Relaxed structures from a DFT study of the aqueous oxidation of the Ge-Ge bond of GeH(SiH3)2-GeH3 (a cluster model of SiGe) by peracetic acid; 3 further explicit waters, one-step oxidation

They can include metastable forms and fragments. Learned potentials proposed many of the starting structures.

The reactants' complex (2 C, 2 Ge, 20 H, 6 O and 2 Si atoms, singlet), relaxed in B3LYP-D4 in a continuum of water:
32
pbc="F F F"
Si 0.75 -0.571 -3.582
Ge -0.123 0.369 -1.565
Si -2.129 -0.757 -0.925
Ge -0.553 2.754 -1.864
O 1.751 -0.366 2.823
O 2.115 -1.186 1.709
C 1.108 -1.974 1.274
C 1.569 -2.848 0.15
O -0.009 -1.968 1.752
O 1.501 1.992 1.719
O -1.489 -0.139 3.256
O -1.173 2.254 1.984
H 1.036 -2.02 -3.412
H -0.237 -0.415 -4.684
H 2.009 0.111 -3.984
H 0.942 0.205 -0.463
H -1.924 -2.226 -0.839
H -2.627 -0.262 0.383
H -3.176 -0.496 -1.95
H 0.738 3.573 -1.662
H -1.61 3.258 -0.858
H -1.087 3.028 -3.286
H 1.672 0.549 2.385
H 2.579 -2.586 -0.19
H 0.852 -2.753 -0.678
H 1.554 -3.893 0.499
H 0.518 2.143 1.761
H 1.696 1.904 0.773
H -2.378 -0.516 3.17
H -1.605 2.221 1.116
H -1.368 1.38 2.409
H -0.903 -0.766 2.778

The products' complex (2 C, 2 Ge, 20 H, 6 O and 2 Si atoms, singlet), relaxed in B3LYP-D4 in a continuum of water:
32
pbc="F F F"
Si 1.56 -2.829 -0.985
Ge -0.692 -2.008 -1.099
Si -1.121 -0.216 -2.634
Ge -1.976 -2.388 1.842
O -1.096 -1.382 0.592
O 0.331 2.718 -0.129
C 1.418 2.355 -0.579
C 2.134 3.077 -1.684
O 2.055 1.287 -0.143
O -0.751 1.453 3.33
O 1.001 -0.073 1.771
O -1.874 1.278 0.804
H 1.884 -3.55 -2.243
H 2.511 -1.704 -0.809
H 1.688 -3.762 0.164
H -1.686 -3.173 -1.332
H -2.477 0.34 -2.402
H -0.111 0.858 -2.49
H -1.045 -0.773 -4.009
H -1.187 -3.696 2.012
H -3.392 -2.639 1.301
H -1.962 -1.514 3.102
H 0.272 -0.595 1.353
H 2.168 2.422 -2.569
H 1.615 4.01 -1.936
H 3.173 3.285 -1.387
H -1.281 1.474 2.496
H -0.503 2.376 3.492
H 0.53 0.502 2.417
H -1.092 1.744 0.438
H -1.66 0.324 0.695
H 1.568 0.801 0.62

A reactant or product on its own (2 C, 10 H and 6 O atoms, singlet), relaxed in B3LYP-D4 in a continuum of water:
18
pbc="F F F"
C -1.175 -0.817 -2.86
C -0.331 -0.792 -1.622
O 0.726 -0.208 -1.497
O -0.901 -1.529 -0.643
O -0.102 -1.613 0.539
O 0.757 1.839 2.431
O -1.29 0.105 2.095
O 2.361 0.512 0.665
H -2.143 -1.303 -2.691
H -0.618 -1.363 -3.638
H -1.319 0.217 -3.205
H -0.581 -0.966 1.162
H 0.567 2.724 2.084
H 1.768 0.184 -0.047
H -0.589 0.785 2.284
H -1.534 -0.265 2.957
H 1.381 1.431 1.777
H 3.022 1.055 0.209

A reactant or product on its own (2 C, 4 H and 3 O atoms, singlet), relaxed in B3LYP-D4 in a continuum of water:
9
pbc="F F F"
C -0.638 0.843 0.782
C -0.121 -0.164 -0.191
O -0.759 -0.809 -1
O 1.222 -0.309 -0.097
O 1.738 -1.265 -1.029
H 0.159 1.238 1.424
H -1.103 1.663 0.213
H -1.417 0.365 1.394
H 0.919 -1.563 -1.497

A reactant or product on its own (2 Ge, 10 H, 1 O and 2 Si atoms, singlet), relaxed in B3LYP-D4 in a continuum of water:
15
pbc="F F F"
Si 1.692 1.397 0.881
Ge 0.857 -0.704 0.063
Si 0.202 -0.675 -2.25
O -0.594 -1.18 1.066
Ge -2.165 -0.287 1.21
H 2.998 1.694 0.235
H 1.879 1.337 2.354
H 0.738 2.489 0.56
H 1.858 -1.847 0.344
H -0.72 0.46 -2.509
H -0.484 -1.945 -2.605
H 1.409 -0.517 -3.103
H -2.791 -0.189 -0.194
H -3.009 -1.144 2.164
H -1.87 1.111 1.786
